Relaxed surfaces of Ni6Sb2Mo2O17 (R32)

Miller indices refer to the conventional cell with roughly a = 5.1 Å, c = 41.8 Å. A slab's termination, or an adsorbate's site, needn't be the most stable one. Unless it was free, the lattice is the bulk crystal's, which may come from another functional.

A (0001) slab (2 Mo, 6 Ni, 17 O and 2 Sb atoms, net moment 4 μB), relaxed in r2SCAN+rVV10+U:
27
Lattice="5.1337 0 0 -2.5668 4.4459 0 0 0 28.4362" pbc="T T F"
O 0 0 7.307
Mo 0 0 8.984
O 0.783 1.518 9.592
O -1.643 3.008 9.592
O 0.86 4.365 9.592
Ni 2.567 1.482 10.477
Ni 0 2.964 10.892
O 1.789 0.134 11.946
O 4.123 1.482 11.946
O 1.789 2.83 11.946
Ni 0 0 12.79
Sb 2.567 1.482 13.159
O 3.476 0 14.218
O 0.829 1.436 14.218
O -1.738 3.01 14.218
Sb 0 2.964 15.277
Ni 0 0 15.646
O -0.778 1.616 16.49
O 1.556 2.964 16.49
O -0.778 4.312 16.49
Ni 2.567 1.482 17.544
Ni 0 2.964 17.959
O 3.427 0.081 18.844
O 0.923 1.438 18.844
O 3.35 2.927 18.844
Mo 0 0 19.452
O 0 0 21.129

A (0001) slab (4 Mo, 12 Ni, 34 O and 4 Sb atoms, net moment 8 μB), relaxed in r2SCAN+rVV10+U with the first 30 atoms held:
54
Lattice="5.1337 0 0 -2.5668 4.4459 0 0 0 42.2922" pbc="T T F"
O 3.477 0 14.218
O 0.828 1.435 14.218
O -1.738 3.011 14.218
Sb 0 2.964 15.276
Ni 0 0 15.648
O -0.777 1.618 16.489
O 1.554 2.964 16.489
O -0.777 4.31 16.489
Ni 2.567 1.482 17.524
Ni 0 2.964 17.97
O 3.446 0.1 18.818
O 0.93 1.412 18.818
O 3.324 2.934 18.818
Mo 0 0 19.452
O 0 0 21.146
O 0 2.964 21.146
Mo 0 2.964 22.84
O 3.324 0.03 23.474
O 0.93 1.552 23.474
O 3.446 2.864 23.474
Ni 0 0 24.322
Ni 2.567 1.482 24.768
O 1.554 0 25.803
O -0.777 1.346 25.803
O 1.79 3.1 25.803
Ni 0 2.964 26.645
Sb 0 0 27.016
O 0.828 1.529 28.074
O -1.657 2.964 28.074
O 0.828 4.399 28.074
O 0 0 7.307
Mo 0 0 8.984
O 0.783 1.518 9.592
O -1.643 3.008 9.592
O 0.86 4.365 9.592
Ni 2.567 1.482 10.477
Ni 0 2.964 10.892
O 1.789 0.134 11.946
O 4.123 1.482 11.946
O 1.789 2.83 11.946
Ni 0 0 12.79
Sb 2.567 1.482 13.159
Sb 2.567 1.482 29.133
Ni 0 2.964 29.502
O 1.789 0.134 30.346
O 4.123 1.482 30.346
O 1.789 2.83 30.346
Ni 0 0 31.4
Ni 2.567 1.482 31.815
O 0.783 1.445 32.7
O -1.707 3.045 32.7
O 0.923 4.401 32.7
Mo 0 2.964 33.308
O 0 2.964 34.985
